Relaxed crystal structures

SrCuMg30O32 (P4/mmm), relaxed in r2SCAN+U:
{"group": "P4/mmm", "cell": {"a": 8.52, "c": 8.446}, "sites": [["Sr", "1a", 0, 0, 0], ["Cu", "1b", 0, 0, 0.5], ["Mg", "1c", 0.5, 0.5, 0], ["Mg", "1d", 0.5, 0.5, 0.5], ["Mg", "2e", 0, 0.5, 0.5], ["Mg", "2f", 0, 0.5, 0], ["Mg", "4j", 0.2552, 0.2552, 0], ["Mg", "4k", 0.2498, 0.2498, 0.5], ["Mg", "8s", 0.2565, 0, 0.256], ["Mg", "8t", 0.2507, 0.5, 0.2508], ["O", "2g", 0, 0, 0.2741], ["O", "2h", 0.5, 0.5, 0.2506], ["O", "4i", 0, 0.5, 0.2525], ["O", "4l", 0.2698, 0, 0], ["O", "4m", 0.2601, 0, 0.5], ["O", "4n", 0.2538, 0.5, 0], ["O", "4o", 0.2517, 0.5, 0.5], ["O", "8r", 0.2494, 0.2494, 0.2498]]}

Bi2CuO4 (P4/ncc), relaxed in r2SCAN+U:
{"group": "P4/ncc", "origin": 2, "cell": {"a": 8.507, "c": 5.844}, "sites": [["Bi", "8f", 0.9186, 0.0814, 0.25], ["Cu", "4c", 0.25, 0.25, 0.0766], ["O", "16g", 0.0485, 0.3564, 0.0899]]}

CuReO4 (Fd-3m), relaxed in r2SCAN+U:
{"group": "Fd-3m", "origin": 2, "cell": {"a": 8.688}, "sites": [["Cu", "8a", 0.125, 0.125, 0.125], ["Re", "8b", 0.375, 0.375, 0.375], ["O", "32e", 0.2597, 0.2597, 0.2597]]}

Ce15Cu2O32 (I4/mmm), relaxed in r2SCAN+U:
{"group": "I4/mmm", "cell": {"a": 10.863, "c": 10.975}, "sites": [["Cu", "4e", 0, 0, 0.1135], ["Ce", "2b", 0, 0, 0.5], ["Ce", "4c", 0, 0.5, 0], ["Ce", "8h", 0.247, 0.247, 0], ["Ce", "16n", 0, 0.252, 0.254], ["O", "16m", 0.1247, 0.1247, 0.1315], ["O", "16m", 0.1259, 0.1259, 0.3771], ["O", "32o", 0.3746, 0.1244, 0.1246]]}

K7CuTa8O24 (P4mm), relaxed in r2SCAN+U:
{"group": "P4mm", "cell": {"a": 7.966, "c": 8.004}, "sites": [["K", "1a", 0, 0, 0], ["K", "1a", 0, 0, 0.4926], ["K", "1b", 0.5, 0.5, 0.002], ["K", "2c", 0.5, 0, 0.4941], ["K", "2c", 0.5, 0, 0.9976], ["Cu", "1b", 0.5, 0.5, 0.5943], ["Ta", "4d", 0.249, 0.249, 0.7492], ["Ta", "4d", 0.2515, 0.2515, 0.2518], ["O", "4d", 0.2489, 0.2489, 0.4912], ["O", "4d", 0.2505, 0.2505, 0.9888], ["O", "4e", 0.2501, 0, 0.2407], ["O", "4e", 0.2512, 0, 0.7406], ["O", "4f", 0.2484, 0.5, 0.2391], ["O", "4f", 0.2532, 0.5, 0.7375]]}

Ce7Cu2O16 (Fddd), relaxed in r2SCAN+U:
{"group": "Fddd", "origin": 1, "cell": {"a": 21.71, "b": 10.851, "c": 11.088}, "sites": [["Cu", "16g", 0, 0, 0.1134], ["Ce", "8b", 0, 0, 0.5], ["Ce", "16e", 0.2494, 0, 0], ["Ce", "32h", 0.1216, 0.2468, 0.9957], ["O", "32h", 0.0629, 0.1237, 0.1312], ["O", "32h", 0.0624, 0.1239, 0.868], ["O", "32h", 0.063, 0.1263, 0.3775], ["O", "32h", 0.0624, 0.1251, 0.6238]]}

Ce5Cu2Th2O16 (Fddd), relaxed in r2SCAN+U:
{"group": "Fddd", "origin": 1, "cell": {"a": 21.871, "b": 10.939, "c": 11.174}, "sites": [["Cu", "16g", 0, 0, 0.1114], ["Ce", "8b", 0, 0, 0.5], ["Th", "16e", 0.2496, 0, 0], ["Ce", "32h", 0.1219, 0.2469, 0.9962], ["O", "32h", 0.0635, 0.1218, 0.1298], ["O", "32h", 0.0632, 0.1222, 0.8698], ["O", "32h", 0.0633, 0.1253, 0.3787], ["O", "32h", 0.0629, 0.1242, 0.6227]]}

Cu2Zr7O16 (Fddd), relaxed in r2SCAN:
{"group": "Fddd", "origin": 1, "cell": {"a": 20.493, "b": 10.273, "c": 10.72}, "sites": [["Cu", "16g", 0, 0, 0.112], ["Zr", "8b", 0, 0, 0.5], ["Zr", "16e", 0.2529, 0, 0], ["Zr", "32h", 0.1196, 0.2503, 0.9962], ["O", "32h", 0.0657, 0.1261, 0.1601], ["O", "32h", 0.0621, 0.1334, 0.8902], ["O", "32h", 0.0591, 0.1326, 0.406], ["O", "32h", 0.063, 0.117, 0.6515]]}

Ce6Cu2ZrO16 (Fddd), relaxed in r2SCAN+U:
{"group": "Fddd", "origin": 1, "cell": {"a": 21.544, "b": 10.769, "c": 11.024}, "sites": [["Cu", "16g", 0, 0, 0.1138], ["Zr", "8b", 0, 0, 0.5], ["Ce", "16e", 0.2501, 0, 0], ["Ce", "32h", 0.1214, 0.2501, 0.9942], ["O", "32h", 0.0629, 0.1267, 0.1356], ["O", "32h", 0.0636, 0.1223, 0.8714], ["O", "32h", 0.0593, 0.1177, 0.3881], ["O", "32h", 0.0619, 0.1246, 0.6262]]}

Ce16Cu2Zr3O40 (P-4), relaxed in r2SCAN:
{"group": "P-4", "cell": {"a": 12.034, "c": 5.425}, "sites": [["Cu", "2e", 0, 0, 0.2275], ["Zr", "1c", 0.5, 0.5, 0], ["Zr", "2g", 0, 0.5, 0.5043], ["Ce", "4h", 0.1014, 0.2071, 0.5023], ["Ce", "4h", 0.2987, 0.099, -0.0002], ["Ce", "4h", 0.2, 0.4045, 0.0036], ["Ce", "4h", 0.4011, 0.3011, 0.5013], ["O", "4h", 0.1504, 0.0495, 0.257], ["O", "4h", 0.1519, 0.0494, 0.7462], ["O", "4h", 0.3553, 0.953, 0.2454], ["O", "4h", 0.3591, 0.951, 0.731], ["O", "4h", 0.2506, 0.2511, 0.2462], ["O", "4h", 0.2499, 0.2548, 0.7488], ["O", "4h", 0.4532, 0.1455, 0.2696], ["O", "4h", 0.4481, 0.1474, 0.7528], ["O", "4h", 0.3504, 0.4524, 0.2591], ["O", "4h", 0.3578, 0.4558, 0.7748]]}

PbCe8Cu2O20 (I41/a), relaxed in r2SCAN:
{"group": "I4_1/a", "origin": 1, "cell": {"a": 12.115, "c": 11.103}, "sites": [["Pb", "4a", 0, 0, 0], ["Cu", "8e", 0, 0, 0.3848], ["Ce", "16f", 0.2973, 0.0983, 0.9931], ["Ce", "16f", 0.2925, 0.1013, 0.5024], ["O", "16f", 0.1414, 0.048, 0.1094], ["O", "16f", 0.1562, 0.0564, 0.864], ["O", "16f", 0.1499, 0.0477, 0.3589], ["O", "16f", 0.1502, 0.0482, 0.6235], ["O", "16f", 0.2534, 0.2459, 0.1282]]}

Ce16Cu2Zr3O40 (I4/m), relaxed in r2SCAN:
{"group": "I4/m", "cell": {"a": 12.032, "c": 10.849}, "sites": [["Cu", "4e", 0, 0, 0.1147], ["Zr", "2b", 0, 0, 0.5], ["Zr", "4d", 0, 0.5, 0.25], ["Ce", "8h", 0.2983, 0.0964, 0], ["Ce", "8h", 0.1993, 0.4021, 0], ["Ce", "16i", 0.1002, 0.203, 0.2552], ["O", "16i", 0.1508, 0.0482, 0.131], ["O", "16i", 0.1461, 0.0471, 0.3813], ["O", "16i", 0.3561, 0.9518, 0.1301], ["O", "16i", 0.355, 0.9509, 0.3723], ["O", "16i", 0.2493, 0.25, 0.1241]]}

Ce9Cu2O20 (I41/a), relaxed in r2SCAN+U:
{"group": "I4_1/a", "origin": 1, "cell": {"a": 12.134, "c": 11.053}, "sites": [["Ce", "4a", 0, 0, 0], ["Cu", "8e", 0, 0, 0.3853], ["Ce", "16f", 0.2976, 0.1009, 0.9959], ["Ce", "16f", 0.2923, 0.0984, 0.5041], ["O", "16f", 0.1513, 0.0507, 0.1225], ["O", "16f", 0.1495, 0.0515, 0.8765], ["O", "16f", 0.15, 0.0494, 0.368], ["O", "16f", 0.1489, 0.0507, 0.6329], ["O", "16f", 0.2522, 0.2504, 0.125]]}
